Relaxed structures: Fm-3m TiN(100) on P63/mmc K3Sb(10-10)

14 cells of TiN(100) on 2 of K3Sb(10-10), with [011] along [1-210]; the film is strained by +2.1% and +0.7% in the plane and −0.3% along its normal. The learned potential PET-MAD placed the film on the substrate, for up to three pairs of terminations. DFT then relaxed up to 6 Å on each side of the interface, with the rest of the substrate held and the rest of the film rigid, and the same atoms of each slab alone.

The interface (60 K, 84 N, 20 Sb and 84 Ti atoms), relaxed in r2SCAN+rVV10:
248
Lattice="6.0301 0 0 0 21.3855 0 0 0 51.84" pbc="T T F"
K 3.02 8.029 6.515
K 3.02 18.722 6.515
K 6.029 0.823 8.261
K 6.027 4.524 8.258
Sb 0.002 8.022 8.349
K 6.029 11.516 8.261
K 6.027 15.217 8.258
Sb 0.002 18.715 8.349
Sb 3.012 2.672 9.843
Sb 3.012 13.365 9.843
K 3.007 6.234 10.031
K 3.012 9.802 10.036
K 3.007 16.927 10.031
K 3.012 20.495 10.036
K 6.029 2.67 11.687
K 6.029 13.363 11.687
K 0 8.012 11.808
K 0 18.705 11.808
K 3.015 0.888 13.496
K 3.015 4.459 13.496
Sb 3.015 8.02 13.496
K 3.015 11.581 13.496
K 3.015 15.151 13.496
Sb 3.015 18.712 13.496
Sb 0 2.673 15.237
K 0 6.234 15.237
K 0 9.805 15.237
Sb 0 13.366 15.237
K 0 16.927 15.237
K 0 20.498 15.237
K 3.015 2.673 16.978
K 3.015 8.02 16.978
K 3.015 13.366 16.978
K 3.015 18.712 16.978
K 0 0.888 18.718
K 0 4.459 18.718
Sb 0 8.02 18.718
K 0 11.581 18.718
K 0 15.151 18.718
Sb 0 18.712 18.718
Sb 3.015 2.673 20.459
K 3.015 6.234 20.459
K 3.015 9.805 20.459
Sb 3.015 13.366 20.459
K 3.015 16.927 20.459
K 3.015 20.498 20.459
K 0 2.673 22.2
K 0 8.02 22.2
K 0 13.366 22.2
K 0 18.712 22.2
K 3.015 0.888 23.941
K 3.015 4.459 23.941
Sb 3.015 8.02 23.941
K 3.015 11.581 23.941
K 3.015 15.151 23.941
Sb 3.015 18.712 23.941
Sb 0 2.673 25.681
K 0 6.234 25.681
K 0 9.805 25.681
Sb 0 13.366 25.681
K 0 16.927 25.681
K 0 20.498 25.681
K 3.023 2.777 27.392
K 3.005 13.35 27.369
K 3.018 8.027 27.605
K 3.015 18.707 27.585
K 0.013 0.867 28.904
K 5.983 15.264 29.038
K 6.016 11.543 29.108
K 0.027 4.537 29.249
Sb 0.004 8.046 29.421
Sb 0.002 18.789 29.427
Sb 3.063 2.68 30.794
Sb 2.978 13.418 30.751
K 3.06 20.518 31.12
K 3.056 6.15 31.216
K 2.978 9.931 31.201
K 2.905 16.91 31.251
K 0.049 2.027 32.112
K 5.98 13.582 32.161
N 1.571 1.781 34.743
N 4.628 1.78 34.742
N 1.587 4.849 34.739
N 4.614 4.849 34.739
N 1.597 7.89 34.733
N 4.605 7.89 34.737
N 1.589 10.934 34.733
N 4.614 10.935 34.732
N 4.627 13.997 34.748
N 1.595 17.052 34.715
N 4.608 17.053 34.722
N 1.594 20.116 34.723
N 4.608 20.115 34.726
Ti 3.099 3.302 34.808
Ti 3.096 12.485 34.83
N 1.571 13.996 34.753
Ti 0.086 0.229 34.928
Ti 3.1 0.274 34.884
Ti 0.086 3.346 34.939
Ti 0.085 6.372 34.895
Ti 3.101 6.362 34.914
Ti 0.085 9.407 34.891
Ti 3.102 9.417 34.913
Ti 3.099 15.501 34.875
Ti 0.087 15.55 34.922
Ti 0.085 18.584 34.877
Ti 3.103 18.585 34.899
Ti 0.089 12.435 34.952
N 3.1 3.311 36.835
N 3.1 12.47 36.843
N 0.085 0.255 36.875
N 3.1 0.255 36.855
Ti 1.605 1.792 36.889
Ti 4.595 1.792 36.888
N 0.085 3.315 36.883
Ti 1.608 4.83 36.895
Ti 4.592 4.83 36.895
N 0.086 6.36 36.862
N 3.1 6.365 36.869
Ti 1.592 7.892 36.901
Ti 4.609 7.891 36.901
N 0.085 9.42 36.861
N 3.101 9.415 36.868
Ti 1.607 10.945 36.896
Ti 4.593 10.947 36.895
N 0.086 12.467 36.891
Ti 1.605 13.995 36.893
Ti 4.596 13.994 36.891
N 0.085 15.528 36.873
N 3.101 15.527 36.853
Ti 1.602 17.057 36.89
Ti 4.599 17.056 36.891
N 0.086 18.582 36.851
N 3.1 18.583 36.859
Ti 1.601 20.108 36.894
Ti 4.6 20.108 36.894
Ti 3.101 0.255 38.95
Ti 3.1 3.306 38.95
Ti 3.1 15.526 38.95
Ti 0.085 18.585 38.948
Ti 3.101 18.584 38.948
Ti 0.085 0.25 38.953
N 1.593 1.78 38.993
N 4.608 1.781 38.993
Ti 0.086 3.309 38.953
N 1.593 4.837 38.994
N 4.608 4.836 38.994
Ti 0.085 6.367 38.954
Ti 3.101 6.362 38.954
N 1.593 7.89 38.995
N 4.608 7.891 38.996
Ti 0.086 9.414 38.953
Ti 3.1 9.418 38.954
N 1.593 10.945 38.995
N 4.608 10.945 38.994
Ti 0.086 12.472 38.956
Ti 3.1 12.476 38.951
N 1.593 14.001 38.995
N 4.608 14.001 38.994
Ti 0.086 15.531 38.953
N 1.593 17.057 38.99
N 4.609 17.056 38.991
N 1.593 20.111 38.992
N 4.609 20.111 38.992
N 0.087 0.253 41.058
N 3.102 0.253 41.058
Ti 1.592 1.781 41.085
Ti 4.607 1.781 41.085
N 0.087 3.308 41.058
N 3.102 3.308 41.058
Ti 1.592 4.836 41.085
Ti 4.607 4.836 41.085
N 0.087 6.363 41.058
N 3.102 6.363 41.058
Ti 1.592 7.891 41.085
Ti 4.607 7.891 41.085
N 0.087 9.418 41.058
N 3.102 9.418 41.058
Ti 1.592 10.946 41.085
Ti 4.607 10.946 41.085
N 0.087 12.473 41.058
N 3.102 12.473 41.058
Ti 1.592 14.001 41.085
Ti 4.607 14.001 41.085
N 0.087 15.528 41.058
N 3.102 15.528 41.058
Ti 1.592 17.056 41.085
Ti 4.607 17.056 41.085
N 0.087 18.583 41.058
N 3.102 18.583 41.058
Ti 1.592 20.112 41.085
Ti 4.607 20.112 41.085
Ti 0.086 0.252 43.157
Ti 3.101 0.252 43.157
N 1.595 1.78 43.177
N 4.61 1.78 43.177
Ti 0.086 3.307 43.157
Ti 3.101 3.307 43.157
N 1.595 4.835 43.177
N 4.61 4.835 43.177
Ti 0.086 6.362 43.157
Ti 3.101 6.362 43.157
N 1.595 7.89 43.177
N 4.61 7.89 43.177
Ti 0.086 9.417 43.157
Ti 3.101 9.417 43.157
N 1.595 10.945 43.177
N 4.61 10.945 43.177
Ti 0.086 12.472 43.157
Ti 3.101 12.472 43.157
N 1.595 14 43.177
N 4.61 14 43.177
Ti 0.086 15.527 43.157
Ti 3.101 15.527 43.157
N 1.595 17.055 43.177
N 4.61 17.055 43.177
Ti 0.086 18.582 43.157
Ti 3.101 18.582 43.157
N 1.595 20.11 43.177
N 4.61 20.11 43.177
Ti 1.595 1.779 45.144
Ti 4.61 1.779 45.144
Ti 1.595 4.834 45.144
Ti 4.61 4.834 45.144
Ti 1.595 7.889 45.144
Ti 4.61 7.889 45.144
Ti 1.595 10.944 45.144
Ti 4.61 10.944 45.144
Ti 1.595 13.999 45.144
Ti 4.61 13.999 45.144
Ti 1.595 17.054 45.144
Ti 4.61 17.054 45.144
Ti 1.595 20.109 45.144
Ti 4.61 20.109 45.144
N 0.089 0.253 45.311
N 3.104 0.253 45.311
N 0.089 3.308 45.311
N 3.104 3.308 45.311
N 0.089 6.364 45.311
N 3.104 6.364 45.311
N 0.089 9.419 45.311
N 3.104 9.419 45.311
N 0.089 12.474 45.311
N 3.104 12.474 45.311
N 0.089 15.529 45.311
N 3.104 15.529 45.311
N 0.089 18.584 45.311
N 3.104 18.584 45.311

The strained slab of Fm-3m TiN(100) alone (84 N and 84 Ti atoms), relaxed in r2SCAN+rVV10:
168
Lattice="6.0301 0 0 0 21.3855 0 0 0 24" pbc="T T F"
N 1.592 1.782 6.719
N 4.607 1.782 6.719
N 1.592 4.837 6.719
N 4.607 4.837 6.719
N 1.592 7.893 6.719
N 4.607 7.892 6.719
N 1.592 10.948 6.719
N 4.607 10.948 6.719
N 1.593 14.003 6.719
N 4.607 14.003 6.719
N 1.593 17.058 6.719
N 4.607 17.058 6.719
N 1.593 20.113 6.719
N 4.607 20.113 6.719
Ti 0.085 0.255 6.88
Ti 3.1 0.255 6.88
Ti 0.085 3.309 6.88
Ti 3.1 3.31 6.88
Ti 0.084 6.365 6.879
Ti 3.099 6.365 6.88
Ti 0.085 9.419 6.88
Ti 3.1 9.42 6.88
Ti 0.085 12.475 6.88
Ti 3.1 12.475 6.88
Ti 0.085 15.53 6.88
Ti 3.1 15.53 6.88
Ti 0.085 18.585 6.88
Ti 3.1 18.585 6.88
N 0.085 0.255 8.842
N 3.1 0.255 8.842
N 0.085 3.31 8.842
N 3.1 3.31 8.842
N 0.085 6.365 8.842
N 3.1 6.365 8.843
N 0.085 9.42 8.842
N 3.1 9.42 8.842
N 0.085 12.475 8.843
N 3.1 12.475 8.842
N 0.085 15.53 8.842
N 3.1 15.53 8.842
N 0.085 18.585 8.843
N 3.1 18.585 8.842
Ti 1.592 1.782 8.879
Ti 4.607 1.783 8.879
Ti 1.592 4.838 8.879
Ti 4.607 4.838 8.879
Ti 1.592 7.892 8.879
Ti 4.607 7.893 8.879
Ti 1.592 10.948 8.879
Ti 4.607 10.948 8.879
Ti 1.592 14.003 8.879
Ti 4.608 14.002 8.879
Ti 1.592 17.058 8.879
Ti 4.608 17.058 8.879
Ti 1.592 20.113 8.879
Ti 4.608 20.113 8.879
Ti 0.085 0.255 10.93
Ti 3.1 0.255 10.93
Ti 0.085 3.31 10.93
Ti 3.1 3.31 10.93
Ti 0.085 6.365 10.93
Ti 3.1 6.365 10.93
Ti 0.085 9.42 10.93
Ti 3.1 9.42 10.93
Ti 0.085 12.475 10.93
Ti 3.1 12.475 10.93
Ti 0.085 15.53 10.93
Ti 3.1 15.53 10.93
Ti 0.084 18.585 10.93
Ti 3.101 18.586 10.93
N 1.593 1.782 10.977
N 4.607 1.782 10.977
N 1.592 4.838 10.977
N 4.607 4.838 10.977
N 1.592 7.892 10.977
N 4.607 7.893 10.977
N 1.593 10.948 10.977
N 4.607 10.948 10.977
N 1.592 14.003 10.977
N 4.608 14.003 10.977
N 1.593 17.058 10.977
N 4.607 17.058 10.977
N 1.592 20.113 10.977
N 4.608 20.113 10.977
N 0.086 0.255 13.04
N 3.101 0.255 13.04
N 0.086 3.31 13.04
N 3.101 3.31 13.04
N 0.086 6.365 13.04
N 3.101 6.365 13.04
N 0.086 9.42 13.04
N 3.101 9.42 13.04
N 0.086 12.475 13.04
N 3.101 12.475 13.04
N 0.086 15.53 13.04
N 3.101 15.53 13.04
N 0.086 18.585 13.04
N 3.101 18.585 13.04
Ti 1.591 1.783 13.066
Ti 4.606 1.783 13.066
Ti 1.591 4.838 13.066
Ti 4.606 4.838 13.066
Ti 1.591 7.893 13.066
Ti 4.606 7.893 13.066
Ti 1.591 10.948 13.066
Ti 4.606 10.948 13.066
Ti 1.591 14.004 13.066
Ti 4.606 14.004 13.066
Ti 1.591 17.059 13.066
Ti 4.606 17.059 13.066
Ti 1.591 20.114 13.066
Ti 4.606 20.114 13.066
Ti 0.085 0.254 15.138
Ti 3.1 0.254 15.138
Ti 0.085 3.309 15.138
Ti 3.1 3.309 15.138
Ti 0.085 6.364 15.138
Ti 3.1 6.364 15.138
Ti 0.085 9.419 15.138
Ti 3.1 9.419 15.138
Ti 0.085 12.474 15.138
Ti 3.1 12.474 15.138
Ti 0.085 15.529 15.138
Ti 3.1 15.529 15.138
Ti 0.085 18.584 15.138
Ti 3.1 18.584 15.138
N 1.594 1.782 15.158
N 4.609 1.782 15.158
N 1.594 4.837 15.158
N 4.609 4.837 15.158
N 1.594 7.892 15.158
N 4.609 7.892 15.158
N 1.594 10.947 15.158
N 4.609 10.947 15.158
N 1.594 14.002 15.158
N 4.609 14.002 15.158
N 1.594 17.057 15.158
N 4.609 17.057 15.158
N 1.594 20.112 15.158
N 4.609 20.112 15.158
Ti 1.594 1.781 17.125
Ti 4.609 1.781 17.125
Ti 1.594 4.836 17.125
Ti 4.609 4.836 17.125
Ti 1.594 7.891 17.125
Ti 4.609 7.891 17.125
Ti 1.594 10.946 17.125
Ti 4.609 10.946 17.125
Ti 1.594 14.001 17.125
Ti 4.609 14.001 17.125
Ti 1.594 17.056 17.125
Ti 4.609 17.056 17.125
Ti 1.594 20.111 17.125
Ti 4.609 20.111 17.125
N 0.088 0.256 17.293
N 3.103 0.256 17.293
N 0.088 3.311 17.293
N 3.103 3.311 17.293
N 0.088 6.366 17.293
N 3.103 6.366 17.293
N 0.088 9.421 17.293
N 3.103 9.421 17.293
N 0.088 12.476 17.293
N 3.103 12.476 17.293
N 0.088 15.531 17.293
N 3.103 15.531 17.293
N 0.088 18.586 17.293
N 3.103 18.586 17.293
